Relaxed structures: Cr(110) on Al-ended Nb2AlC(0001) (211 MAX structure)

The metal film is strained to fit the substrate, and the learned potential PET-MAD placed it. DFT then relaxed the substrate's upper half and the film's two nearest planes, with the rest of the film rigid.

The substrate's slab alone (22 Al, 22 C and 44 Nb atoms), relaxed in r2SCAN+rVV10:
88
Lattice="0 5.3676 0 -17.0443 -2.6838 0 0 0 30.6673" pbc="T T F"
Nb -13.944 -0.893 5.5
Nb -10.845 -0.893 5.5
Nb -7.746 -0.893 5.5
Nb -15.493 1.791 5.5
Nb -12.394 1.791 5.5
Nb -9.296 1.791 5.5
Nb -6.197 1.791 5.5
Nb -3.098 1.791 5.5
Nb 0.001 1.791 5.5
Nb -4.647 4.475 5.5
Nb -1.548 4.475 5.5
C -15.494 0.002 6.677
C -12.395 0.002 6.677
C -9.296 0.002 6.677
C -6.197 0.002 6.677
C -3.098 0.002 6.677
C 0.001 0.002 6.677
C -13.944 2.685 6.677
C -10.845 2.686 6.677
C -7.746 2.685 6.677
C -4.647 2.685 6.677
C -1.548 2.686 6.677
Nb -15.494 -1.787 7.939
Nb -12.395 -1.787 7.939
Nb -13.945 0.896 7.939
Nb -10.846 0.896 7.939
Nb -7.747 0.896 7.939
Nb -4.648 0.896 7.939
Nb -1.549 0.896 7.939
Nb -9.296 3.58 7.939
Nb -6.197 3.58 7.939
Nb -3.099 3.58 7.939
Nb 0 3.58 7.939
Al -13.945 -0.895 10.19
Al -10.846 -0.895 10.19
Al -7.747 -0.895 10.19
Al -15.495 1.789 10.19
Al -12.396 1.789 10.19
Al -9.297 1.789 10.19
Al -6.198 1.789 10.19
Al -3.099 1.789 10.19
Al 0 1.789 10.19
Al -4.648 4.473 10.19
Al -1.549 4.473 10.19
Nb -15.494 -1.792 12.417
Nb -12.395 -1.789 12.413
Nb -13.948 0.894 12.416
Nb -10.846 0.892 12.413
Nb -7.745 0.894 12.417
Nb -4.65 0.896 12.415
Nb -1.549 0.892 12.414
Nb -9.295 3.58 12.415
Nb -6.199 3.58 12.418
Nb -3.098 3.581 12.413
Nb 0.001 3.58 12.417
C -15.494 0.001 13.665
C -12.394 -0.002 13.662
C -9.298 -0.006 13.665
C -6.202 0.002 13.669
C -3.097 0.001 13.663
C -13.949 2.682 13.664
C -10.845 2.688 13.658
C -7.743 2.684 13.667
C -4.649 2.686 13.663
C -1.546 2.688 13.659
C 0 5.359 13.668
Nb -13.944 -0.896 14.913
Nb -10.847 -0.897 14.927
Nb -7.751 -0.897 14.926
Nb -15.494 1.783 14.934
Nb -12.394 1.791 14.901
Nb -9.297 1.784 14.898
Nb -6.194 1.789 14.922
Nb -3.093 1.795 14.901
Nb 0.002 1.782 14.9
Nb -4.648 4.476 14.911
Nb -1.552 4.47 14.93
Al -15.505 -1.784 17.121
Al -12.406 -1.788 17.118
Al -13.903 0.905 17.115
Al -10.863 0.946 17.112
Al -7.759 0.923 17.117
Al -4.602 0.929 17.119
Al -1.559 0.937 17.116
Al -9.318 3.506 17.128
Al -0.046 3.501 17.124
Al -6.197 3.575 17.127
Al -3.126 3.598 17.128

The substrate's slab alone (22 Al, 22 C and 44 Nb atoms), relaxed in r2SCAN+rVV10:
88
Lattice="0 5.3676 0 -17.0443 -2.6838 0 0 0 30.6673" pbc="T T F"
Nb -13.944 -0.893 5.5
Nb -10.845 -0.893 5.5
Nb -7.746 -0.893 5.5
Nb -15.493 1.791 5.5
Nb -12.394 1.791 5.5
Nb -9.296 1.791 5.5
Nb -6.197 1.791 5.5
Nb -3.098 1.791 5.5
Nb 0.001 1.791 5.5
Nb -4.647 4.475 5.5
Nb -1.548 4.475 5.5
C -15.494 0.002 6.677
C -12.395 0.002 6.677
C -9.296 0.002 6.677
C -6.197 0.002 6.677
C -3.098 0.002 6.677
C 0.001 0.002 6.677
C -13.944 2.685 6.677
C -10.845 2.686 6.677
C -7.746 2.685 6.677
C -4.647 2.685 6.677
C -1.548 2.686 6.677
Nb -15.494 -1.787 7.939
Nb -12.395 -1.787 7.939
Nb -13.945 0.896 7.939
Nb -10.846 0.896 7.939
Nb -7.747 0.896 7.939
Nb -4.648 0.896 7.939
Nb -1.549 0.896 7.939
Nb -9.296 3.58 7.939
Nb -6.197 3.58 7.939
Nb -3.099 3.58 7.939
Nb 0 3.58 7.939
Al -13.945 -0.895 10.19
Al -10.846 -0.895 10.19
Al -7.747 -0.895 10.19
Al -15.495 1.789 10.19
Al -12.396 1.789 10.19
Al -9.297 1.789 10.19
Al -6.198 1.789 10.19
Al -3.099 1.789 10.19
Al 0 1.789 10.19
Al -4.648 4.473 10.19
Al -1.549 4.473 10.19
Nb -15.495 -1.789 12.423
Nb -12.396 -1.789 12.423
Nb -13.945 0.895 12.423
Nb -10.846 0.895 12.423
Nb -7.747 0.895 12.423
Nb -4.648 0.895 12.423
Nb -1.549 0.895 12.423
Nb -9.297 3.578 12.423
Nb -6.198 3.578 12.423
Nb -3.099 3.578 12.423
Nb 0 3.578 12.423
C -15.494 -0.001 13.669
C -12.395 0 13.669
C -9.296 -0.001 13.669
C -6.197 -0.001 13.669
C -3.098 -0.001 13.669
C -13.944 2.683 13.669
C -10.845 2.683 13.669
C -7.746 2.683 13.669
C -4.647 2.683 13.669
C -1.548 2.683 13.669
C 0.001 5.367 13.669
Nb -17.042 -0.896 14.922
Nb -13.943 -0.896 14.922
Nb -10.844 -0.896 14.922
Nb -7.745 -0.896 14.922
Nb -15.492 1.788 14.922
Nb -12.393 1.788 14.922
Nb -9.294 1.788 14.922
Nb -6.195 1.788 14.922
Nb -3.096 1.788 14.922
Nb -4.646 4.472 14.922
Nb -1.547 4.472 14.922
Al -15.495 -1.789 17.129
Al -12.396 -1.789 17.129
Al -13.945 0.894 17.129
Al -10.846 0.894 17.129
Al -7.747 0.894 17.129
Al -4.648 0.894 17.129
Al -1.549 0.894 17.129
Al -9.297 3.578 17.129
Al -6.198 3.578 17.129
Al -3.099 3.578 17.129
Al 0 3.578 17.129

The strained film alone (56 Cr atoms), relaxed in r2SCAN+rVV10:
56
Lattice="0 5.3676 0 -17.0443 -2.6838 0 0 0 30.6673" pbc="T T F"
Cr -12.434 -1.385 19.42
Cr -14.868 -0.619 19.42
Cr -7.564 -0.235 19.42
Cr -0.259 0.148 19.42
Cr -9.999 0.532 19.42
Cr -2.694 0.915 19.42
Cr -12.434 1.298 19.42
Cr -5.129 1.682 19.42
Cr -14.868 2.065 19.42
Cr -7.564 2.449 19.42
Cr -0.259 2.832 19.42
Cr -9.999 3.215 19.42
Cr -2.694 3.599 19.42
Cr -5.129 4.366 19.42
Cr -16.086 -1.577 21.485
Cr -8.781 -1.194 21.485
Cr -11.216 -0.427 21.485
Cr -3.912 -0.043 21.485
Cr -13.651 0.34 21.485
Cr -6.346 0.723 21.485
Cr -16.086 1.107 21.485
Cr -8.781 1.49 21.485
Cr -1.477 1.874 21.485
Cr -11.216 2.257 21.485
Cr -3.912 2.64 21.485
Cr -13.651 3.024 21.485
Cr -6.346 3.407 21.485
Cr -1.477 4.557 21.485
Cr -12.434 -1.385 23.558
Cr -14.869 -0.619 23.558
Cr -7.564 -0.235 23.558
Cr -0.259 0.148 23.558
Cr -9.999 0.532 23.558
Cr -2.694 0.915 23.558
Cr -12.434 1.298 23.558
Cr -5.129 1.682 23.558
Cr -14.869 2.065 23.558
Cr -7.564 2.448 23.558
Cr -0.259 2.832 23.558
Cr -9.999 3.215 23.558
Cr -2.694 3.599 23.558
Cr -5.129 4.365 23.558
Cr -16.086 -1.577 25.641
Cr -8.781 -1.194 25.641
Cr -11.216 -0.427 25.641
Cr -3.912 -0.044 25.641
Cr -13.651 0.34 25.641
Cr -6.347 0.723 25.641
Cr -16.086 1.107 25.641
Cr -8.781 1.49 25.641
Cr -1.477 1.873 25.641
Cr -11.216 2.257 25.641
Cr -3.912 2.64 25.641
Cr -13.651 3.024 25.641
Cr -6.347 3.407 25.641
Cr -1.477 4.557 25.641
